Relaxed structures: amorphous In59Sn36Hf5 oxide

A learned potential made each cell by melting and quenching, and DFT then relaxed it at 0 K.

A cell of the glass, with its volume free (Hf2In22O63Sn13), relaxed in r2SCAN+rVV10:
100
Lattice="10.8735 0 0 0 10.8735 0 0 0 10.8735" pbc="T T T"
In 6.446 10.731 0.187
In 2.503 8.531 0.26
Sn 5.746 7.01 0.432
Hf 5.629 3.241 0.639
In 9.104 3.771 0.649
Hf 8.728 7.608 0.564
In 10.492 0.12 0.703
O 2.52 4.789 0.82
In 0.653 5.766 0.766
O 1.573 1.563 0.867
O 6.85 8.802 1.03
In 3.287 0.417 1.407
O 1.106 9.705 1.413
O 7.381 6.343 1.574
O 9.453 9.347 1.727
O 9.812 1.822 1.849
O 3.775 9.352 1.789
O 4.715 1.868 1.869
O 7.138 0.463 2.019
O 7.464 3.493 1.96
O 10.028 6.919 2.101
O 1.829 7.142 2.051
O 4.721 6.856 2.154
O 4.903 4.349 2.289
O 10.577 4.335 2.272
Sn 3.194 5.524 2.58
In 0.928 2.559 2.753
Sn 0.279 8.458 2.869
Sn 8.135 1.802 3.016
In 7.689 9.55 2.956
In 6.507 5.34 3.19
O 2.581 1.05 3.285
O 2.433 3.873 3.486
In 4.234 8.36 3.586
Sn 9.969 5.56 3.733
In 4.136 2.573 3.825
O 5.925 9.491 4.02
O 8.617 0.242 4.2
O 8.939 8.483 4.349
O 0.476 9.849 4.332
O 8.165 5.69 4.408
O 3.274 6.553 4.412
O 0.331 6.989 4.4
O 8.275 2.972 4.606
O 0.406 1.766 4.673
O 5.839 6.85 4.722
O 5.387 4.084 4.807
O 5.875 1.446 4.949
Sn 1.966 0.332 5.005
O 10.723 4.435 5.237
O 3.589 9.744 5.186
In 7.635 7.428 5.574
Sn 9.61 10.025 5.565
Sn 5.607 10.483 5.736
O 3.191 1.851 5.756
Sn 9.889 2.628 5.879
Sn 4.625 5.793 5.931
In 1.186 6.015 5.993
Sn 6.526 3.02 6.149
O 2.9 4.874 6.403
O 7.281 9.541 6.402
O 1.491 10.457 6.749
O 9.776 0.755 6.799
O 8.284 2.965 7.115
In 2.274 3.08 7.134
O 5.882 4.679 7.219
O 9.839 8.939 7.217
In 3.048 9.088 7.339
O 4.42 7.163 7.404
O 1.834 7.449 7.353
O 7.831 6.867 7.484
O 4.629 10.414 7.548
O 0.184 2.96 7.559
O 10.591 6.001 7.667
O 5.991 1.847 7.761
In 0.556 0.39 8.375
In 7.981 8.786 8.396
In 0.201 7.943 8.626
O 2.431 1.584 8.659
Sn 4.445 1.131 8.819
In 8.07 1.639 8.814
O 2.027 4.461 8.834
Sn 10.485 4.481 8.849
In 7.089 5.42 8.789
In 3.083 6.26 8.844
O 1.71 9.561 9.245
O 7.324 10.561 9.196
O 8.558 3.874 9.412
O 9.988 0.925 9.739
O 7.217 7.281 9.913
O 9.584 8.628 9.926
O 4.292 2.764 10.056
O 1.415 6.975 10.094
O 4.122 7.499 10.228
In 2.239 3.082 10.442
O 4.438 10.837 10.435
O 5.801 5.062 10.496
O 6.935 1.997 10.594
O 0.163 3.664 10.571
O 9.643 5.856 10.64

A cell of the glass, with its volume free (Hf2In22O65Sn14), relaxed in r2SCAN+rVV10:
103
Lattice="11.032 0 0 0 11.032 0 0 0 11.032" pbc="T T T"
O 2.504 0.357 0.091
O 8.272 5.972 0.207
O 6.373 2.674 0.325
Sn 0.486 10.188 0.334
In 5.357 7.218 0.41
O 9.917 8.821 0.442
O 10.404 4.351 0.484
Hf 10.078 6.801 0.586
In 8.24 3.769 0.769
In 1.547 4.456 0.889
O 10.265 0.499 1.019
O 4.392 9.296 1.268
O 0.866 6.437 1.413
O 7.476 10.504 1.479
O 1.555 2.505 1.706
O 4.293 3.784 1.868
O 3.901 6.616 1.885
O 6.636 7.964 1.893
In 2.929 0.948 2.102
O 1.616 10.195 2.225
O 4.965 0.733 2.406
O 8.174 2.158 2.428
In 2.81 8.337 2.446
O 7.218 4.474 2.489
Sn 9.016 0.339 2.551
In 5.943 2.585 2.596
O 9.583 6.784 2.591
Sn 5.924 9.881 2.636
O 1.893 4.787 3.094
In 7.552 6.509 3.149
Sn 3.867 5.21 3.357
Sn 0.285 6.164 3.418
O 10.454 4.204 3.515
Sn 0.799 2.74 3.551
O 9.622 9.786 3.666
O 10.516 1.223 3.776
O 1.275 7.915 3.783
O 4.508 9.061 3.844
O 2.224 1.256 4.102
In 8.476 3.517 4.091
In 0.568 10.378 4.056
O 7.088 10.9 4.141
O 5.663 5.784 4.364
O 4.195 3.513 4.453
O 7.111 8.007 4.672
O 8.499 5.49 4.805
O 3.37 6.649 4.825
O 6.65 2.598 4.955
Sn 5.12 7.722 5.246
O 1.347 3.364 5.401
In 8.39 9.571 5.388
O 0.435 6.229 5.462
O 1.555 9.63 5.637
Sn 3.061 2.36 5.711
O 4.44 0.841 5.769
O 9.285 3.103 5.936
Sn 6.457 0.737 5.971
In 5.546 4.276 5.982
Hf 1.92 7.566 6.011
In 10.766 4.437 6.145
In 7.903 6.608 6.343
O 9.461 8.082 6.348
O 8.685 0.254 6.612
O 3.838 8.57 6.644
In 3.108 10.507 6.628
O 6.333 9.862 6.66
O 5.963 7.051 6.987
O 3.882 3.607 7.107
O 2.09 1.323 7.196
O 6.952 4.722 7.457
In 8.148 2.971 7.627
O 2.628 6.317 7.579
O 6.469 1.786 7.715
O 1.065 8.308 7.81
O 0.342 4.747 8.051
O 8.912 6.264 8.182
Sn 10.253 7.769 8.186
O 9.964 2.133 8.318
In 2.416 4.411 8.321
In 5.572 8.701 8.255
Sn 9.581 0.214 8.468
O 3.232 10.532 8.712
O 9.236 9.314 8.884
Sn 2.231 1.213 9.23
Sn 7.404 5.744 9.39
In 2.124 7.22 9.439
O 0.407 0.042 9.46
In 10.526 3.657 9.569
O 8.306 3.86 9.621
O 4.137 2.094 9.723
O 8.126 0.461 9.838
In 6.152 1.253 9.757
O 1.509 2.977 9.755
O 0.027 6.833 9.823
O 6.912 7.814 9.774
O 4.147 7.959 9.759
O 5.666 10.243 9.948
O 5.66 5.457 10.301
O 2.802 5.186 10.362
Sn 3.713 9.823 10.51
In 7.946 9.526 10.68
In 4.558 3.81 10.832
O 1.922 8.782 10.95

A cell of the glass, with its volume free (Hf2In22O63Sn13), relaxed in r2SCAN+rVV10:
100
Lattice="10.8516 0 0 0 10.8516 0 0 0 10.8516" pbc="T T T"
O 3.883 0.61 0.34
O 6.733 0.766 0.447
O 1.211 1.379 0.433
O 4.575 3.346 0.35
O 10.55 9.979 0.357
O 7.342 3.546 0.486
In 0.45 8.078 0.558
Sn 3.496 7.516 0.673
O 7.85 8.941 0.774
O 5.155 8.507 0.916
O 9.32 1.395 1.06
In 2.687 2.75 1.136
Sn 5.762 4.751 1.275
In 10.407 4.814 1.638
O 4.121 5.838 1.673
O 10.124 6.839 1.689
In 5.206 10.495 1.657
O 7.127 6.211 1.941
Sn 10.832 0.306 1.993
Hf 7.611 2.124 1.995
O 1.446 4.222 2.102
O 2.071 7.483 2.171
In 8.52 7.999 2.469
O 8.966 3.809 2.675
O 6.214 3.655 2.947
O 1.724 10.514 2.911
O 6.036 1.075 2.951
O 9.657 9.801 2.965
O 3.35 2.076 3.14
In 2.604 5.528 3.187
O 0.335 1.8 3.272
O 4.385 9.449 3.339
O 7.022 9.034 3.649
O 8.48 1.536 3.708
Sn 2.51 8.861 3.735
In 7.715 5.14 3.765
Sn 1.937 1.217 4.427
Sn 4.907 2.739 4.414
O 3.635 7.206 4.435
O 9.246 7.232 4.387
In 7.255 0.112 4.488
O 3.883 4.488 4.511
Sn 5.474 8.074 4.452
In 9.847 2.721 4.783
O 6.407 6.365 4.82
O 1.313 5.482 4.929
O 1.026 8.304 4.871
In 9.915 9.196 4.923
O 9.177 4.702 5.247
O 2.767 10.296 5.448
O 5.87 1.196 5.617
Sn 10.493 6.225 5.633
O 0.893 2.459 5.676
O 6.353 3.7 5.722
O 3.47 1.95 5.798
O 0.203 10.699 5.816
In 3.159 5.703 6.065
O 8.331 10.064 6.064
O 5.331 8.913 6.319
O 8.715 1.899 6.445
In 6.823 5.55 6.73
Hf 1.519 9.286 6.83
In 4.366 0.232 6.876
O 10.592 8.078 6.852
O 2.535 7.474 7.055
Sn 6.921 2.364 7.19
O 7.958 7.191 7.259
In 9.787 0.367 7.441
In 2.099 2.539 7.358
O 4.883 6.006 7.425
In 7.136 9.207 7.524
O 10.402 5.601 7.603
O 2.524 4.586 7.736
O 7.87 4.132 7.99
O 6.24 0.526 8.118
Sn 4.228 7.856 8.094
O 3.298 9.658 8.116
O 0.819 10.536 8.333
O 0.445 2.978 8.522
O 5.498 3.123 8.529
Sn 9.596 7.382 8.472
O 3.331 1.381 8.588
O 8.892 9.31 8.785
Sn 0.854 4.937 9.033
O 5.878 8.501 9.014
O 8.935 1.216 9.164
In 4.153 4.657 9.278
O 3.634 6.733 9.709
O 0.408 6.91 9.651
In 5.257 1.556 9.894
Sn 8.003 4.662 9.855
In 2.307 10.792 9.861
O 8.488 6.581 9.972
In 10.44 2.167 10.196
O 6.061 5.535 10.226
O 2.243 4.318 10.338
O 9.994 4.271 10.452
In 8.516 10.541 10.548
In 6.702 7.557 10.679
O 2.276 8.944 10.846

A cell of the glass, with its volume free (Hf2In22O63Sn13), relaxed in r2SCAN+rVV10:
100
Lattice="10.9284 0 0 0 10.9284 0 0 0 10.9284" pbc="T T T"
In 9.252 0.352 0.321
In 0.477 6.996 0.44
Sn 3.059 9.692 0.352
Hf 8.141 6.892 0.743
O 1.75 0.307 0.847
In 5.801 1.142 0.867
In 3.076 3.776 0.892
O 6.143 5.633 0.858
In 7.175 3.705 1.045
O 8.873 4.913 1.035
O 6.955 8.549 1.085
O 1.021 5.224 1.265
O 2.069 8.183 1.297
O 7.842 1.664 1.36
In 10.604 3.592 1.366
O 4.688 2.698 1.761
O 9.683 10.225 2.036
O 9.784 7.196 2.087
O 3.913 9.855 2.266
O 1.681 3.029 2.369
O 3.515 5.034 2.568
O 6.234 0.008 2.666
In 1.155 0.968 2.789
O 10.148 1.888 2.838
In 5.443 5.774 2.899
O 7.349 6.782 2.9
O 7.26 4.113 3.109
In 6.448 8.816 3.102
In 8.313 0.525 3.223
Sn 2.763 8.464 3.24
In 1.548 5.206 3.353
Hf 10.328 8.774 3.378
O 1.154 9.85 3.36
O 10.458 4.509 3.565
O 4.705 7.619 3.6
In 3.792 3.058 3.664
Sn 8.774 5.617 3.667
O 2.963 1.136 3.861
O 1.324 7.211 3.864
O 8.285 9.288 3.933
Sn 4.604 0.072 4.04
O 5.372 1.915 4.481
O 5.204 4.693 4.674
In 9.989 2.786 4.823
O 8.173 1.751 4.928
Sn 6.796 3.268 4.946
O 9.722 6.986 4.854
O 3.22 9.47 4.959
O 5.88 9.864 5.074
O 0.653 1.41 5.249
O 2.558 3.93 5.182
O 10.327 9.675 5.182
O 8.387 4.555 5.409
In 1.344 10.291 5.728
In 4.945 8.236 5.968
In 8.632 8.63 5.955
O 6.897 7.42 6.258
O 3.656 6.65 6.386
Sn 1.775 2.492 6.518
O 10.824 3.775 6.542
Sn 4.284 4.791 6.529
In 10.579 5.865 6.479
O 5.814 3.431 6.676
O 2.849 0.75 6.781
O 0.81 8.956 7.273
O 3.784 9.018 7.547
O 1.418 5.807 7.602
O 9.454 7.203 7.621
O 3.091 3.588 7.707
O 8.858 9.778 7.717
In 7.46 6.326 7.928
In 2.32 7.659 7.884
O 5.655 1.174 8.088
Sn 7.438 0.132 8.243
O 8.278 1.901 8.195
O 0.69 2.026 8.226
Sn 4.12 10.853 8.17
O 5.433 5.395 8.255
O 6.066 9.566 8.284
In 6.517 3.206 8.549
In 9.828 3.223 8.639
O 8.163 4.541 8.675
Sn 10.378 8.749 8.803
Sn 1.826 4.416 9.077
O 2.552 10.595 9.422
O 1.164 7.895 9.635
O 10.923 4.623 9.724
O 6.971 7.22 9.804
O 10.596 10.521 9.8
Sn 1.133 1.06 9.972
In 4.983 6.184 10.133
O 2.286 2.734 10.222
O 7.521 10.675 10.24
O 3.13 5.312 10.296
Sn 6.152 9.096 10.257
O 6.056 2.859 10.476
O 9.551 7.765 10.464
O 4.336 8.169 10.456
O 4.816 10.682 10.637
O 10.378 2.098 10.76

A cell of the glass, with its volume free (HfIn22O63Sn14), relaxed in r2SCAN+rVV10:
100
Lattice="11.1269 0 0 0 11.1269 0 0 0 11.1269" pbc="T T T"
O 1.49 9.758 0.419
Sn 10.563 5.55 0.841
O 0.937 7.037 0.762
O 4.176 9.533 0.753
In 6.679 0.253 0.934
O 9.176 4.13 0.945
In 3.066 0.174 1
Sn 2.673 8.171 1.061
O 1.017 3.742 1.21
In 5.853 5.796 1.192
O 4.87 1.309 1.254
O 3.897 6.593 1.284
In 8.088 8.256 1.283
In 2.759 4.927 1.625
O 4.69 4.025 1.661
O 10.008 9.017 1.83
O 7.152 9.861 2.18
O 7.194 6.755 2.392
O 7.356 1.565 2.637
O 2.31 0.936 2.761
O 10.351 6.046 2.799
In 5.461 2.562 2.943
In 0.975 2.447 3.006
O 2.11 8.275 2.989
O 7.144 4.144 3.267
In 11.016 8.151 3.426
O 10.319 3.204 3.508
O 2.045 4.258 3.482
Sn 8.444 2.707 3.959
Sn 7.953 5.897 3.982
In 7.162 10.864 4
O 5.363 0.851 4.279
O 3.622 6.345 4.45
O 9.056 7.586 4.483
O 8.91 0.784 4.558
In 11.045 5.053 4.555
O 0.672 9.81 4.605
In 2.417 0.138 4.717
O 4.53 3.335 4.793
O 3.761 9.773 4.868
Hf 2.708 8.023 4.983
O 0.82 1.452 5.055
O 9.01 4.611 5.15
O 0.771 7.016 5.087
Sn 3.098 4.643 5.239
O 6.796 6.585 5.461
O 6.862 9.444 5.45
In 10.411 11.007 5.574
O 7.179 2.631 5.706
O 1.284 4.273 5.919
Sn 5.294 1.88 5.994
Sn 8.129 8.083 6.255
O 3.401 1.229 6.454
O 4.24 7.857 6.513
In 5.078 9.748 6.567
O 9.617 9.394 6.655
In 0.667 2.531 6.85
O 1.901 8.942 6.847
In 0.065 8.007 6.923
Sn 5.448 6.359 6.977
O 6.085 0.388 7.086
In 8.211 3.788 7.112
O 3.853 5.061 7.074
O 9.558 6.739 7.273
O 10.483 0.932 7.397
O 10.271 3.829 7.396
O 6.659 4.954 7.734
O 6.887 7.872 7.845
O 1.208 6.318 7.992
Sn 10.597 5.462 8.447
O 1.868 2.856 8.475
In 3.219 1.187 8.59
O 4.034 10.081 8.592
O 8.231 2.348 8.703
Sn 2.166 9.226 8.801
O 5.001 2.172 8.941
O 1.492 11.119 8.93
In 6.731 0.929 8.98
In 3.007 5.847 8.986
O 4.967 6.679 9.012
O 0.257 8.652 9.136
Sn 10.666 0.407 9.283
O 8.82 5.035 9.344
In 7.115 6.262 9.391
O 2.96 7.865 10.044
In 5.142 8.766 10.039
O 0.289 4.908 10.185
O 6.484 10.403 10.195
O 10.699 2.103 10.308
Sn 1.333 3.134 10.401
Sn 8.332 3.389 10.477
O 3.071 4.406 10.53
O 9.692 10.354 10.478
O 6.503 4.552 10.72
O 2.767 1.702 10.752
In 4.869 2.994 10.856
O 7.035 1.948 10.955
O 6.586 7.519 11.038
O 9.493 7.144 11.09
Sn 10.848 8.755 11.105

A cell of the glass, with its volume free (Hf2In22O63Sn13), relaxed in r2SCAN+rVV10:
100
Lattice="10.9052 0 0 0 10.9052 0 0 0 10.9052" pbc="T T T"
O 1.593 8.477 0.107
In 6.73 7.187 0.244
In 4.923 0.656 0.526
In 3.989 4.646 0.502
O 0.153 2.934 0.709
O 9.041 7.066 0.665
O 2.911 6.422 0.787
O 3.729 2.549 0.966
O 5.834 5.515 0.998
Sn 3.487 8.42 1.035
O 7.085 9.179 1.02
In 10.636 0.969 1.129
In 10.506 8.482 1.373
O 3.484 10.398 1.497
O 8.532 0.834 1.55
O 8.748 4.147 1.766
O 0.215 6.4 1.819
O 0.642 10.17 1.945
Sn 7.447 2.541 2.008
O 5.804 1.321 2.28
O 4.985 7.863 2.495
Hf 9.389 5.827 2.705
In 1.969 5.952 2.677
O 3.683 4.742 2.763
O 2.398 8.274 2.788
O 7.595 6.688 2.923
In 4.22 2.705 3.02
In 7.015 8.652 3.048
In 5.747 5.691 3.108
O 9.288 9.054 3.248
Sn 2.126 10.53 3.179
O 10.705 1.159 3.326
O 6.237 3.692 3.304
In 8.829 0.177 3.575
O 2.663 1.499 3.849
O 8.029 2.081 3.984
O 10.238 4.469 4.034
O 3.827 9.918 4.215
Sn 3.837 7.935 4.305
O 6.848 10.176 4.45
O 10.028 6.843 4.497
O 2.364 6.528 4.561
In 10.292 2.561 4.676
O 5.507 6.962 4.846
O 1.078 9.926 4.848
In 5.095 0.371 4.967
O 4.833 2.444 5.095
Sn 10.157 8.708 5.181
O 7.472 4.992 5.32
Hf 6.908 3.084 5.477
O 9.348 10.646 5.693
In 9.549 5.282 5.904
In 2.73 2.375 5.972
O 8.212 8.285 6.038
O 3.206 4.673 6.152
O 8.83 2.792 6.329
O 3.314 8.145 6.317
O 0.646 2.324 6.358
Sn 1.95 6.448 6.481
In 6.859 6.675 6.482
O 0.65 8.076 6.549
O 3.456 0.385 6.57
O 6.474 0.943 6.558
Sn 7.532 10.064 6.621
Sn 1.996 9.782 6.673
O 0.463 5.208 6.88
O 5.99 3.567 7.326
O 5.727 9.401 7.415
In 9.897 1.212 7.472
O 8.604 6.071 7.563
O 0.486 10.639 7.773
Sn 4.159 4.589 7.89
O 5.396 6.283 7.886
O 2.755 2.942 8.061
In 5.047 0.392 8.163
In 0.791 3.791 8.305
O 8.501 10.688 8.31
O 2.753 6.299 8.38
In 4.318 8.02 8.385
O 2.618 9.314 8.563
O 10.027 2.723 8.961
In 6.844 3.756 9.205
O 10.896 7.829 9.192
Sn 9.211 6.756 9.357
O 7.672 8.123 9.424
Sn 0.83 9.727 9.568
O 3.841 0.884 9.674
O 4.875 4.055 9.651
O 10.609 5.254 9.755
O 6.342 0.228 9.94
O 8.034 5.195 10.038
In 1.44 6.42 10.142
O 2.136 4.318 10.172
Sn 7.941 10.015 10.227
In 2.362 2.22 10.255
O 1.07 0.638 10.394
O 4.799 8.155 10.431
Sn 9.504 3.772 10.724
O 9.889 9.951 10.743
O 7.683 2.67 10.779
